Relaxed structures from a DFT study of interstitial H near the interface of amorphous HfO2 on amorphous In2O3

They can include metastable forms and reference structures, such as a clean host or a free molecule. Learned potentials proposed many of the starting structures, and made any amorphous part.

A periodic cell (HHf80In104O316, charge +1), relaxed in HSE06:
501
Lattice="11 11 0 -11 11 0 0 0 26.2338" pbc="T T T"
O -0.121 9.5 0.012
O -0.066 20.545 0.068
Hf -3.274 8.129 0.241
Hf 7.704 8.067 0.227
Hf -5.541 5.567 0.299
O -1.465 7.177 0.31
O 5.749 9.435 0.324
O -5.166 9.489 0.262
O -1.46 18.225 0.332
O 0.015 4.565 0.383
O -0.033 15.557 0.406
Hf -5.394 16.464 0.372
In 1.833 5.681 0.521
O 3.91 6.43 0.505
In 10.147 11.416 0.524
O 1.031 11.869 0.56
O -9.803 11.953 0.566
O 3.787 17.516 0.599
In -1.169 11.229 0.651
O 7.797 11.568 0.726
O -3.258 11.859 0.746
In 1.726 16.732 0.689
O 2.735 3.698 1.018
O 2.701 14.702 0.989
O -8.186 9.707 1.143
O 2.74 9.752 1.084
H 7.993 10.648 1.06
In 4.14 8.281 1.363
In 5.588 11.318 1.415
In -5.261 11.361 1.394
In 0.751 13.906 1.399
In 0.787 3.007 1.516
In -6.657 8.338 1.477
O 6.556 7.057 1.627
O -4.598 7.217 1.624
O -7.194 12.305 1.626
O 3.733 12.324 1.613
O -2.351 9.327 1.696
O 8.506 9.337 1.709
O -1.104 2.007 1.886
In -0.246 8.302 1.89
O -1.105 12.968 1.926
In -0.336 19.393 1.939
O 1.564 7.223 2.035
In -3.057 13.865 2.056
In 7.937 13.968 2.072
O 5.592 15.64 2.066
O 1.428 18.299 2.143
O -5.407 15.586 2.156
In -8.851 11.187 2.473
In 2.07 11.176 2.452
O 6.144 13.011 2.517
O -4.866 13.005 2.66
In -6.791 14.086 2.725
In 4.216 14.116 2.673
O -2.705 4.842 2.902
O 0.987 4.761 2.926
O 1.011 15.795 2.88
O 0.225 10.136 3.04
O -2.686 15.737 2.96
O 0.193 21.236 3.073
O -5.391 10.184 3.218
O 1.348 1.967 3.319
O 5.609 10.256 3.287
O 1.34 12.984 3.283
In -4.466 5.955 3.42
O -6.793 7.568 3.442
O 4.191 7.616 3.354
In 7.401 9.191 3.408
In -3.526 9.254 3.357
In -4.396 16.895 3.453
In -0.838 16.365 3.616
In -0.852 5.352 3.654
O -1.018 18.475 3.749
In 2.356 6.459 3.786
O -0.867 7.456 3.773
In 2.343 17.508 3.816
In -0.744 1.453 3.925
In -0.717 12.525 3.964
O -2.744 13.082 4.146
O 8.224 13.104 4.082
O 3.502 15.535 4.15
O 3.474 4.532 4.184
O -3.756 7.583 4.433
O 7.143 7.56 4.519
O -8.343 10.607 4.521
O 2.642 10.596 4.511
In -4.665 11.998 4.594
In 6.348 12.006 4.552
O 4.402 13.048 4.614
In 1.597 14.644 4.638
In 1.562 3.626 4.691
O -6.644 13.045 4.667
O -0.585 3.429 4.769
O -0.533 14.485 4.804
In -6.806 9.093 4.89
In 4.183 9.087 4.86
O 7.903 10.505 4.925
In 0.764 9.584 5.011
O -3.134 10.495 4.951
In 0.774 20.643 5.052
O 2.219 8.054 5.278
O 2.209 19.101 5.319
O -4.578 5.029 5.388
O -4.572 16.01 5.427
In -2.684 3.58 5.609
O 1.266 5.599 5.581
In -2.024 7.522 5.641
In -2.705 14.602 5.597
O 1.302 16.62 5.559
O -0.327 0.498 5.699
O -1.77 5.491 5.682
O -0.306 11.479 5.678
O -1.771 16.505 5.661
In -2.043 18.526 5.661
In -6.21 14.756 5.829
In 4.799 14.759 5.797
In 3.205 11.904 6.12
O -5.935 10.714 6.163
O 5.06 10.717 6.172
In -7.8 11.908 6.152
O 6.701 13.393 6.239
O -4.321 13.4 6.255
O 1.81 2.554 6.443
O 1.824 13.55 6.393
O -0.657 8.92 6.452
O -0.658 19.923 6.457
O 4.61 7.954 6.633
O -6.379 7.951 6.652
In -2.015 10.569 6.664
In 8.969 10.558 6.675
In -0.235 4.967 7.035
In 2.613 6.753 6.991
In -0.226 15.952 6.985
In 2.62 17.762 7
In -4.984 6.362 7.146
O 4.175 5.245 7.219
In 6.008 6.377 7.151
O -3.411 7.862 7.161
O 7.587 7.88 7.186
O 4.178 16.243 7.203
O -1.361 3.135 7.447
O 4.209 13.39 7.435
O -1.362 14.136 7.44
In 0.323 1.589 7.547
In 0.343 12.59 7.522
O -6.8 13.38 7.472
O -9.125 10.922 7.619
O 1.887 10.935 7.621
In -5.288 9.361 7.891
In 5.686 9.367 7.889
In -5.013 12.392 7.902
In 5.983 12.39 7.885
O 1.571 5.035 8.148
O -3.608 10.778 8.062
O 7.383 10.776 8.067
O 1.563 16.028 8.125
O -0.929 6.457 8.318
O -0.935 17.438 8.29
O -0.88 11.123 8.383
O 10.109 11.114 8.396
O 1.66 7.708 8.547
In 2.97 14.634 8.542
In 2.958 3.626 8.567
O -3.724 5.152 8.598
In 0.385 9.313 8.587
O -3.728 16.157 8.607
O 1.658 18.703 8.558
In 0.378 20.305 8.592
O -6.303 10.975 9.006
O 4.696 10.989 9.012
In -2.732 7.188 9.071
O -5.041 7.676 9.101
O 5.933 7.681 9.098
In -2.728 18.176 9.075
O 1.507 2.174 9.372
In -2.297 3.506 9.367
O 1.51 13.19 9.354
In -2.29 14.516 9.358
In -8.336 11.362 9.612
In 2.662 11.376 9.612
O -4.389 13.383 9.625
O 6.61 13.385 9.611
In 0.691 6.082 9.712
O -1.428 8.879 9.679
In 0.678 17.075 9.691
O -1.429 19.868 9.684
O -0.543 4.365 9.988
In -2.381 10.81 9.993
In 8.609 10.801 10.001
O -0.55 15.377 10.011
O 4.052 4.22 10.173
O 4.053 15.233 10.153
In -4.96 15.48 10.181
In 6.042 15.483 10.174
O -9.618 9.976 10.431
O 1.385 9.982 10.429
O -1.685 1.808 10.628
O -1.681 12.815 10.621
O -4.318 10.01 10.808
O 6.675 10.012 10.819
In -5.409 11.805 10.878
In 5.587 11.815 10.877
In 0.362 2.902 11.101
In 0.366 13.9 11.094
O -3.063 7.311 11.162
In -5.316 8.006 11.156
In 5.678 8.004 11.156
O -3.068 18.31 11.161
O -3.172 4.256 11.31
O -7.418 7.437 11.257
O 3.576 7.434 11.265
O -7.379 12.133 11.335
O 3.617 12.152 11.336
O -3.172 15.256 11.312
O 0.466 7.167 11.438
O 0.467 18.16 11.427
O 1.67 4.752 11.539
O 1.678 15.742 11.538
O -5.256 5.905 11.711
O 5.741 5.904 11.716
In -1.303 8.277 11.796
In -1.302 19.27 11.799
In 2.002 8.604 11.856
In 3.663 16.424 11.946
In 2.003 19.595 11.854
In 3.66 5.422 11.956
O -1.958 10.286 12.054
O 9.041 10.277 12.061
In -2.716 13.582 12.432
In 8.284 13.582 12.435
O -4.244 12.166 12.498
O 6.756 12.169 12.497
O 0.977 1.606 12.73
In -3.326 5.88 12.715
O 0.971 12.603 12.724
In -3.326 16.879 12.716
O -0.76 3.685 12.871
In 0.229 5.515 12.945
O -0.759 14.684 12.872
In 0.231 16.513 12.931
In -7.939 13.213 13.041
In 3.052 13.233 13.045
O -6.567 14.705 13.111
O 4.443 14.71 13.102
O -5.173 8.693 13.168
O 5.826 8.688 13.172
In -3.791 10.246 13.224
In 7.204 10.246 13.223
O 0.199 9.061 13.278
In -0.501 11.003 13.316
In 10.503 11 13.315
O 0.205 20.056 13.282
O -1.493 6.793 13.377
O -1.491 17.79 13.375
O -7.891 9.087 13.541
O 3.108 9.097 13.539
O -1.718 12.569 14.008
O 9.287 12.566 14.008
O 1.592 3.95 14.238
O 3.985 6.091 14.158
O -3.808 14.452 14.168
O 7.198 14.457 14.168
O 1.607 14.937 14.23
O 3.982 17.093 14.152
Hf 0.132 2.662 14.601
O -4.263 5.996 14.554
O -7.347 12.006 14.606
O 3.657 12.018 14.604
Hf 0.129 13.666 14.595
O -4.253 16.99 14.558
O 0.785 6.451 14.729
Hf -6.486 8.102 14.7
Hf 4.508 8.105 14.703
O -2.266 9.289 14.666
O 8.739 9.276 14.679
O 0.787 17.44 14.72
In -8.749 10.426 14.835
In 2.251 10.443 14.826
Hf -5.592 15.319 14.793
Hf 5.409 15.32 14.787
O 0.519 0.548 15.119
Hf -0.56 8.035 15.106
O 6.908 11.347 15.147
O -4.097 11.35 15.149
O 0.518 11.561 15.119
Hf -0.552 19.028 15.112
Hf 2.433 5.509 15.513
Hf 2.437 16.511 15.509
Hf -3.054 13.204 15.612
Hf 7.947 13.203 15.611
O -1.314 3.629 15.654
O 1.189 8.853 15.711
O -1.316 14.63 15.654
O 1.2 19.831 15.725
O -4.831 8.403 15.816
O 6.157 8.395 15.825
O 3.606 3.869 15.93
O 3.607 14.87 15.927
O -7.133 9.755 16.073
O 3.862 9.762 16.067
Hf -6.064 11.62 16.195
Hf 4.937 11.621 16.192
O -1.772 6.524 16.258
O 3.324 7.203 16.311
O -5.092 13.599 16.265
O 5.91 13.598 16.26
O -1.758 17.526 16.263
O 3.339 18.196 16.314
Hf -3.846 6.829 16.425
Hf -3.843 17.829 16.424
Hf -2.915 10.066 16.475
Hf 8.097 10.069 16.478
O 0.905 2.443 16.6
O -1.85 11.819 16.586
O 9.152 11.825 16.585
O 0.901 13.458 16.6
O -5.282 5.35 16.682
O -5.28 16.35 16.686
O -0.971 9.332 16.888
O -0.947 20.363 16.902
Hf -1.605 4.738 17.284
Hf -1.599 15.736 17.287
Hf 0.103 0.759 17.388
O 1.751 5.06 17.366
Hf 2.255 8.531 17.371
Hf 0.097 11.783 17.393
O 1.756 16.065 17.366
Hf 2.278 19.524 17.387
O -2.959 3.233 17.466
O -4.744 10.701 17.471
O 6.259 10.704 17.47
O -2.958 14.234 17.468
Hf 2.585 3.126 17.636
O -7.327 12.168 17.626
O 3.67 12.166 17.625
Hf 2.582 14.134 17.636
O 7.834 8.364 17.746
O -3.185 8.365 17.755
O -9.464 10.414 17.874
O 1.512 10.422 17.874
Hf -4.756 14.984 17.991
Hf 6.244 14.985 17.986
O 0.66 7.486 18.135
O 0.67 18.488 18.147
O -3.357 5.611 18.241
O -3.348 16.612 18.24
O -6.592 14.44 18.562
O 4.409 14.439 18.555
O -0.385 4.443 18.78
Hf -1.097 8.602 18.802
O -2.513 10.362 18.822
O 8.489 10.355 18.821
O -0.38 15.446 18.786
Hf -1.083 19.603 18.808
O 1.513 1.669 18.945
O 1.51 12.678 18.944
O -0.898 1.523 19.038
O -0.904 12.54 19.045
Hf -4.421 9.661 19.116
Hf 6.579 9.654 19.109
O -7.813 9.036 19.205
O 3.172 9.042 19.177
Hf 1.211 5.818 19.359
O -5.154 7.83 19.416
O 5.846 7.823 19.373
Hf -8.067 11.146 19.369
Hf 2.924 11.149 19.359
Hf 1.219 16.819 19.366
O 2.137 3.886 19.629
O 3.142 6.272 19.578
O 2.143 14.889 19.634
O 3.151 17.276 19.581
O -1.955 7.178 19.905
O -6.019 10.722 19.903
O 4.97 10.693 19.908
O -1.944 18.181 19.919
Hf 0.252 2.913 20.113
Hf 0.251 13.916 20.131
O -4.85 15.444 20.084
O 6.146 15.443 20.085
Hf -3.856 6.381 20.229
O -0.5 9.872 20.244
Hf -3.845 17.379 20.215
O -0.491 20.863 20.254
Hf -2.038 11.57 20.436
Hf 8.958 11.557 20.423
Hf -6.966 7.661 20.531
Hf 4.025 7.677 20.493
Hf 4.104 14.642 20.521
Hf -6.899 14.65 20.529
O -3.77 12.775 20.629
O 7.218 12.757 20.598
O 0.492 7.392 20.652
O 0.512 18.388 20.667
O -7.327 12.684 20.793
O 3.682 12.673 20.786
O -3.802 10.216 21.062
O 7.192 10.201 21.061
O 0.292 4.882 21.18
O -9.055 10.717 21.218
O 1.935 10.731 21.21
O 0.295 15.882 21.187
O -1.4 2.445 21.324
O -2.564 5.105 21.293
O -2.566 16.111 21.308
O -1.38 13.436 21.355
O -5.519 6.632 21.549
O 5.478 6.644 21.488
Hf 5.639 11.736 21.52
Hf -5.363 11.754 21.528
Hf 0.838 9.078 21.719
Hf 0.863 20.062 21.745
Hf -1.096 6.505 21.838
Hf 7.443 14.46 21.814
Hf -3.56 14.474 21.851
Hf -1.08 17.5 21.852
O 1.094 2.437 21.989
O 3.192 4.674 21.991
O -3.186 7.548 22.016
O 2.773 8.059 22.027
O 1.121 13.441 21.987
O 3.229 15.7 21.978
O -3.192 18.549 22.034
O -5.622 13.826 22.149
O 5.386 13.821 22.136
O 2.799 19.035 22.073
O -1.651 11.077 22.383
O 9.335 11.077 22.372
O -0.991 8.483 22.648
O -6.715 10.911 22.737
O 4.282 10.911 22.745
O -0.972 19.482 22.657
Hf -8.5 12.039 22.813
Hf 2.508 12.051 22.8
Hf -2.948 9.523 22.886
Hf 8.06 9.507 22.893
Hf 1.319 4.42 23.006
Hf 1.35 15.418 23.007
Hf -0.731 1.747 23.229
O -4.52 4.749 23.2
O 0.655 6.431 23.194
O -4.563 15.765 23.201
O 0.694 17.43 23.2
Hf -0.744 12.74 23.286
Hf -4.486 6.768 23.41
Hf 6.425 6.791 23.365
O -4.192 11.285 23.539
O 6.799 11.269 23.537
O 8.19 13.684 23.483
O -2.764 13.765 23.529
O -4.828 8.8 23.642
Hf -6.578 15.373 23.644
Hf 4.459 15.372 23.617
O 6.16 8.814 23.666
O 1.133 9.014 23.814
O -10.159 11.563 23.808
O 0.862 11.569 23.835
O -8.008 13.791 23.839
O 3.026 13.801 23.807
O 1.163 19.989 23.848
O -1.77 6.227 23.934
O 4.514 6.428 23.924
O -1.702 17.228 23.95
O -0.253 3.608 23.979
Hf 2.596 7.304 23.986
O -0.199 14.596 24.002
Hf 2.625 18.258 24.032
O -6.389 6.391 24.085
O 2.487 5.207 24.501
Hf -5.939 10.287 24.546
O 2.531 16.196 24.475
Hf 5.026 10.281 24.559
Hf -0.534 7.842 24.698
Hf -0.524 18.839 24.707
O -2.428 8.964 24.806
O 8.592 8.966 24.809
O -7.462 8.889 24.919
O 3.486 8.921 24.906
O -7.828 11.402 24.872
O 3.18 11.453 24.885
O -1.617 12.093 25.027
O 9.41 12.082 24.986
Hf -3.548 12.732 25.108
Hf 7.484 12.665 25.056
In -1.571 4.66 25.311
In -1.578 15.626 25.278
O -4.128 17.524 25.391
O -4.085 6.515 25.457
Hf 1.748 10.146 25.505
O -6.031 14.878 25.533
O 4.987 14.884 25.528
O 1.266 7.336 25.593
Hf -9.138 10.034 25.553
O -5.503 12.124 25.591
O 5.541 12.096 25.633
O 1.275 18.333 25.627
In -7.48 13.224 25.904
In 3.551 13.272 25.878
O -3.044 3.394 26.182
O -3.148 14.56 26.192

A periodic cell (HHf80In104O316, net moment 1 μB), relaxed in HSE06:
501
Lattice="11 11 0 -11 11 0 0 0 26.2338" pbc="T T T"
O -0.136 9.502 0.016
O -0.117 20.486 0.03
Hf 7.726 8.099 0.239
Hf -5.46 5.523 0.342
O -1.473 7.179 0.319
Hf -3.276 8.12 0.252
O -5.203 9.47 0.288
O -1.475 18.152 0.291
O -0.013 4.53 0.395
O 5.692 9.421 0.371
O -0.005 15.547 0.4
Hf -5.397 16.496 0.373
O 3.886 6.421 0.518
O 3.851 17.473 0.542
In 1.795 5.653 0.562
O -9.951 11.848 0.585
O 1.02 11.878 0.568
In 1.785 16.684 0.592
In -1.178 11.236 0.651
In 9.874 11.233 0.656
O -3.269 11.86 0.747
O 7.74 11.806 0.798
O 2.707 3.662 0.994
O 2.711 14.678 1.004
O -8.242 9.701 1.112
O 2.668 9.737 1.089
In 0.753 2.9 1.431
In -6.737 8.315 1.407
In 4.088 8.291 1.35
In 5.68 11.33 1.429
In -5.275 11.35 1.404
In 0.749 13.909 1.427
O 6.599 7.048 1.617
O -4.531 7.161 1.631
O -7.217 12.288 1.614
O 3.761 12.292 1.623
O -2.36 9.341 1.7
O 8.641 9.309 1.7
O -1.113 1.966 1.929
In -0.249 8.319 1.897
O -1.11 12.968 1.934
In -0.286 19.313 1.909
O 1.556 7.235 2.043
In -3.066 13.857 2.054
In 7.931 13.893 2.051
O -5.414 15.597 2.147
O 5.578 15.624 2.115
O 1.486 18.22 2.084
In -8.894 11.162 2.456
In 2.08 11.179 2.458
O -4.882 13.011 2.648
O 6.113 13.027 2.616
In -6.798 14.078 2.709
In 4.203 14.09 2.703
O -2.703 4.771 2.929
O 1.003 4.759 2.896
O 0.998 15.74 2.904
O -2.696 15.706 3.01
O 0.215 10.15 3.066
O 0.214 21.154 3.062
O 1.344 1.959 3.299
O 4.193 7.612 3.342
O -5.371 10.215 3.256
O 5.646 10.251 3.31
O 1.339 12.964 3.304
In -4.426 5.927 3.432
O -6.806 7.591 3.386
In -3.527 9.241 3.364
In 7.474 9.239 3.366
In -4.397 16.911 3.446
In -0.844 5.332 3.617
In -0.834 16.332 3.637
In 2.359 6.461 3.784
O -0.891 7.439 3.753
In 2.353 17.468 3.795
O -0.936 18.436 3.763
In -0.736 1.483 3.958
In -0.725 12.486 3.964
O -2.756 13.044 4.138
O 8.233 13.09 4.124
O 3.487 4.529 4.168
O 3.491 15.532 4.168
O -3.77 7.576 4.447
O 7.197 7.589 4.466
O -8.345 10.59 4.52
O 2.66 10.59 4.518
In -4.668 11.985 4.59
In 6.345 12 4.583
In 1.581 3.621 4.654
O -6.647 13.041 4.661
O 4.366 13.044 4.657
In 1.587 14.621 4.662
O -0.558 3.449 4.799
In 4.215 9.088 4.842
O -0.553 14.446 4.825
In -6.802 9.087 4.862
O 7.916 10.498 4.943
In 0.783 9.59 5.028
O -3.123 10.472 4.965
In 0.774 20.6 5.029
O 2.233 8.057 5.278
O 2.221 19.064 5.295
O -4.58 5.027 5.407
O -4.582 16.028 5.419
In -2.702 3.595 5.598
O 1.291 5.597 5.568
In -2.018 7.52 5.634
In -2.708 14.593 5.568
O 1.286 16.599 5.567
In -2.033 18.521 5.642
O -0.304 0.48 5.696
O -1.772 5.493 5.663
O -0.301 11.471 5.696
O -1.779 16.494 5.676
In -6.209 14.755 5.817
In 4.794 14.755 5.818
In -7.805 11.902 6.139
In 3.202 11.897 6.139
O -5.933 10.72 6.171
O 5.073 10.723 6.188
O -4.325 13.41 6.246
O 6.683 13.406 6.255
O 1.813 2.552 6.422
O 1.82 13.546 6.423
O -0.643 8.907 6.456
O -0.648 19.909 6.459
O -6.373 7.955 6.631
O 4.628 7.954 6.619
In -2.011 10.551 6.674
In 8.987 10.552 6.678
In -0.226 4.95 6.993
In 2.617 6.75 6.981
In -0.235 15.941 6.996
In 2.612 17.748 6.988
In -4.985 6.37 7.144
In 6.013 6.37 7.148
O 4.175 5.243 7.217
O -3.401 7.864 7.163
O 7.594 7.87 7.174
O 4.176 16.246 7.213
In 0.332 1.59 7.537
O -1.36 3.133 7.45
In 0.331 12.589 7.535
O -6.8 13.379 7.466
O 4.203 13.381 7.466
O -1.362 14.124 7.457
O -9.116 10.925 7.628
O 1.885 10.925 7.631
In -5.293 9.366 7.879
In 5.699 9.364 7.88
In -5.013 12.393 7.894
In 5.983 12.384 7.896
O 1.562 5.024 8.138
O -3.607 10.78 8.068
O 7.394 10.775 8.073
O 1.559 16.021 8.135
O -0.933 6.431 8.297
O -0.933 17.431 8.301
O -0.88 11.113 8.394
O 10.12 11.115 8.395
O 1.663 7.7 8.543
O 1.662 18.699 8.55
In 2.963 3.631 8.558
O -3.726 5.153 8.602
In 0.394 9.31 8.587
In 2.961 14.627 8.557
O -3.727 16.158 8.609
In 0.391 20.308 8.588
O -6.298 10.978 9.012
O 4.699 10.976 9.022
In -2.725 7.18 9.064
O -5.047 7.682 9.093
O 5.94 7.683 9.095
In -2.725 18.179 9.069
O 1.507 2.18 9.369
In -2.289 3.516 9.363
O 1.504 13.181 9.369
In -2.29 14.515 9.363
In -8.332 11.37 9.614
In 2.666 11.372 9.619
O -4.39 13.384 9.621
O 6.608 13.381 9.621
In 0.679 6.079 9.693
O -1.421 8.868 9.677
In 0.678 17.076 9.694
O -1.422 19.87 9.68
O -0.55 4.377 10.021
In -2.381 10.803 9.996
In 8.616 10.804 9.998
O -0.553 15.378 10.026
O 4.051 4.227 10.167
O 4.051 15.232 10.162
In -4.96 15.481 10.179
In 6.04 15.478 10.175
O -9.611 9.977 10.43
O 1.388 9.976 10.431
O -1.682 1.812 10.625
O -1.683 12.812 10.628
O -4.318 10.009 10.818
O 6.681 10.011 10.827
In -5.408 11.808 10.876
In 5.588 11.812 10.883
In 0.365 2.899 11.102
In -5.315 8.007 11.15
In 0.362 13.896 11.102
O -3.062 7.308 11.155
In 5.681 8.008 11.153
O -3.064 18.311 11.158
O -3.175 4.255 11.313
O -7.417 7.439 11.259
O 3.579 7.437 11.264
O -7.378 12.144 11.338
O 3.618 12.153 11.342
O -3.176 15.255 11.316
O 0.469 7.159 11.429
O 0.471 18.161 11.429
O 1.678 4.74 11.548
O 1.679 15.74 11.547
O -5.256 5.907 11.708
O 5.742 5.908 11.713
In -1.3 8.271 11.793
In -1.299 19.272 11.795
In 2.001 8.598 11.858
In 2.005 19.599 11.856
In 3.662 5.424 11.954
In 3.664 16.426 11.95
O -1.957 10.28 12.055
O 9.045 10.28 12.057
In -2.717 13.581 12.436
In 8.286 13.582 12.434
O -4.245 12.167 12.499
O 6.758 12.169 12.501
O 0.975 1.602 12.73
In -3.328 5.88 12.714
O 0.969 12.6 12.73
In -3.327 16.882 12.715
O -0.759 3.683 12.877
In 0.228 5.513 12.936
O -0.76 14.684 12.88
In 0.229 16.513 12.932
In -7.944 13.227 13.044
In 3.05 13.237 13.049
O -6.561 14.709 13.11
O 4.444 14.712 13.107
O -5.172 8.688 13.167
O 5.826 8.688 13.171
In -3.793 10.245 13.224
In 7.207 10.245 13.223
O 0.2 9.055 13.276
In -0.506 10.996 13.325
In 10.498 10.997 13.323
O 0.204 20.055 13.278
O -1.494 6.792 13.374
O -1.492 17.793 13.373
O -7.889 9.096 13.539
O 3.108 9.099 13.539
O -1.719 12.566 14.011
O 9.284 12.566 14.009
O 1.599 3.941 14.238
O 3.983 6.094 14.156
O -3.806 14.453 14.171
O 7.198 14.457 14.169
O 1.606 14.934 14.233
O 3.982 17.096 14.152
Hf 0.13 2.662 14.602
O -4.26 5.995 14.556
O -7.345 12.016 14.606
O 3.653 12.021 14.606
Hf 0.129 13.663 14.6
O -4.255 16.992 14.558
O 0.784 6.447 14.722
Hf -6.488 8.105 14.7
Hf 4.507 8.107 14.702
O -2.26 9.292 14.669
O 8.741 9.286 14.672
O 0.785 17.441 14.721
In -8.748 10.436 14.832
In 2.251 10.442 14.83
Hf -5.592 15.321 14.794
Hf 5.41 15.32 14.792
O 0.519 0.554 15.12
Hf -0.558 8.032 15.111
O -4.096 11.349 15.15
O 6.906 11.349 15.148
O 0.515 11.557 15.122
Hf -0.554 19.031 15.112
Hf 2.433 5.511 15.512
Hf 2.437 16.511 15.51
Hf -3.055 13.204 15.616
Hf 7.946 13.204 15.612
O -1.315 3.629 15.656
O 1.191 8.85 15.712
O -1.316 14.628 15.658
O 1.199 19.841 15.715
O -4.834 8.403 15.816
O 6.158 8.4 15.82
O 3.607 3.873 15.931
O 3.608 14.873 15.929
O -7.133 9.76 16.069
O 3.863 9.764 16.067
Hf -6.065 11.624 16.197
Hf 4.935 11.624 16.195
O -1.77 6.525 16.256
O 3.324 7.204 16.31
O -5.093 13.601 16.264
O 5.908 13.6 16.259
O -1.764 17.527 16.258
O 3.333 18.2 16.311
Hf -3.846 6.831 16.428
Hf -3.845 17.833 16.426
Hf -2.911 10.068 16.479
Hf 8.095 10.073 16.479
O 0.904 2.449 16.602
O -1.85 11.823 16.589
O 9.154 11.827 16.585
O 0.904 13.454 16.601
O -5.283 5.353 16.686
O -5.284 16.354 16.685
O -0.966 9.338 16.893
O -0.955 20.351 16.893
Hf -1.606 4.738 17.286
Hf -1.605 15.74 17.287
Hf 0.101 0.774 17.399
O 1.748 5.063 17.364
Hf 2.257 8.532 17.377
Hf 0.099 11.781 17.399
O 1.752 16.063 17.362
Hf 2.268 19.53 17.381
O -2.962 3.234 17.467
O -4.744 10.707 17.473
O 6.258 10.713 17.472
O -2.962 14.236 17.47
Hf 2.581 3.133 17.642
O -7.329 12.169 17.628
O 3.67 12.166 17.629
Hf 2.582 14.134 17.641
O 7.827 8.37 17.744
O -3.18 8.367 17.75
O -9.474 10.421 17.874
O 1.515 10.424 17.876
Hf -4.758 14.99 17.992
Hf 6.243 14.987 17.992
O 0.658 7.487 18.132
O 0.665 18.488 18.13
O -3.353 5.613 18.24
O -3.353 16.617 18.238
O -6.593 14.442 18.56
O 4.409 14.436 18.56
O -0.386 4.445 18.78
Hf -1.093 8.605 18.81
O -2.512 10.364 18.821
O 8.492 10.364 18.814
O -0.383 15.449 18.781
Hf -1.086 19.609 18.807
O 1.511 1.677 18.948
O 1.51 12.681 18.946
O -0.903 1.539 19.044
O -0.904 12.541 19.047
Hf -4.421 9.664 19.118
Hf 6.577 9.663 19.113
O -7.817 9.047 19.189
O 3.172 9.053 19.179
Hf 1.208 5.823 19.361
O -5.154 7.833 19.393
O 5.839 7.833 19.37
Hf -8.068 11.152 19.373
Hf 2.929 11.153 19.373
Hf 1.216 16.822 19.359
O 2.14 3.895 19.63
O 3.132 6.297 19.569
O 2.142 14.894 19.631
O 3.144 17.288 19.565
O -1.962 7.187 19.911
O -6.021 10.71 19.918
O 4.973 10.693 19.927
O -1.958 18.194 19.91
Hf 0.25 2.917 20.129
Hf 0.25 13.92 20.132
O 6.143 15.448 20.081
O -4.859 15.453 20.082
Hf -3.858 6.38 20.229
O -0.503 9.878 20.25
Hf -3.858 17.39 20.219
O -0.491 20.877 20.245
Hf -2.04 11.571 20.438
Hf 8.96 11.567 20.434
Hf -6.97 7.674 20.511
Hf 4.019 7.69 20.502
Hf -6.895 14.647 20.53
Hf 4.105 14.645 20.528
O 0.484 7.402 20.645
O -3.775 12.778 20.623
O 7.222 12.77 20.616
O 0.502 18.395 20.642
O -7.319 12.684 20.79
O 3.672 12.681 20.797
O 7.212 10.205 21.049
O -3.798 10.218 21.062
O 0.289 4.886 21.177
O -9.061 10.73 21.215
O 1.927 10.733 21.213
O 0.293 15.885 21.18
O -1.388 2.437 21.348
O -2.566 5.106 21.296
O -2.568 16.113 21.284
O -1.388 13.442 21.352
O -5.524 6.642 21.516
O 5.47 6.66 21.492
Hf -5.356 11.753 21.542
Hf 5.648 11.745 21.552
Hf 0.837 9.078 21.731
Hf 0.855 20.069 21.729
Hf -1.097 6.508 21.845
Hf -3.558 14.48 21.845
Hf 7.449 14.465 21.847
Hf -1.087 17.5 21.836
O 1.111 2.446 21.989
O 3.205 4.69 21.979
O -3.195 7.55 22.025
O 2.768 8.067 22.037
O 1.11 13.448 21.99
O 3.215 15.699 21.978
O -3.205 18.557 22.022
O 2.787 19.057 22.046
O -5.616 13.832 22.149
O 5.383 13.835 22.144
O -1.658 11.084 22.386
O 9.339 11.078 22.386
O -0.978 19.479 22.626
O -0.995 8.486 22.651
O -6.726 10.924 22.745
O 4.261 10.909 22.75
Hf -8.503 12.053 22.816
Hf 2.502 12.058 22.807
Hf -2.953 9.529 22.894
Hf 8.058 9.516 22.881
Hf 1.331 4.425 23.002
Hf 1.34 15.422 23.01
O -4.537 4.77 23.201
O 0.675 6.439 23.175
O -4.557 15.788 23.185
O 0.694 17.44 23.178
Hf -0.745 1.741 23.284
Hf -0.754 12.753 23.288
Hf -4.534 6.794 23.394
Hf 6.431 6.811 23.376
O -4.204 11.298 23.532
O 6.76 11.333 23.455
O 8.224 13.729 23.517
O -2.776 13.762 23.52
O -4.85 8.825 23.634
Hf -6.57 15.393 23.636
Hf 4.443 15.384 23.626
O 6.165 8.845 23.664
O 1.125 9.009 23.832
O -10.155 11.565 23.824
O 0.846 11.572 23.831
O -7.986 13.804 23.823
O 3.014 13.81 23.814
O 1.143 20.004 23.829
O -1.735 6.222 23.938
O 4.519 6.446 23.934
O -1.708 17.212 23.911
O -0.223 3.608 23.988
Hf 2.59 7.303 24.005
O -0.213 14.609 24.002
O 4.558 17.422 23.989
Hf 2.612 18.288 24.012
O 2.5 5.207 24.494
O 2.511 16.204 24.494
Hf -5.972 10.291 24.553
Hf 5.024 10.298 24.567
Hf -0.541 7.837 24.707
Hf -0.524 18.825 24.685
O 8.605 8.904 24.765
O -2.439 8.962 24.807
O -7.496 8.916 24.914
O 3.478 8.93 24.924
O -7.845 11.434 24.885
O 3.159 11.458 24.881
O -1.627 12.093 25.025
O 9.403 12.09 25.04
Hf -3.551 12.742 25.108
Hf 7.46 12.68 25.088
In -1.583 4.638 25.297
In -1.572 15.671 25.307
O -4.113 6.546 25.427
O -4.133 17.557 25.389
Hf -9.226 10.1 25.54
Hf 1.731 10.162 25.508
O -6.004 14.893 25.524
O 4.979 14.897 25.528
O 1.245 7.297 25.601
O -5.501 12.12 25.596
O 5.497 12.114 25.619
O 1.271 18.32 25.606
H 7.455 10.645 25.787
In -7.431 13.245 25.887
In 3.562 13.259 25.892
O -3.111 3.489 26.181
O -3.129 14.563 26.194
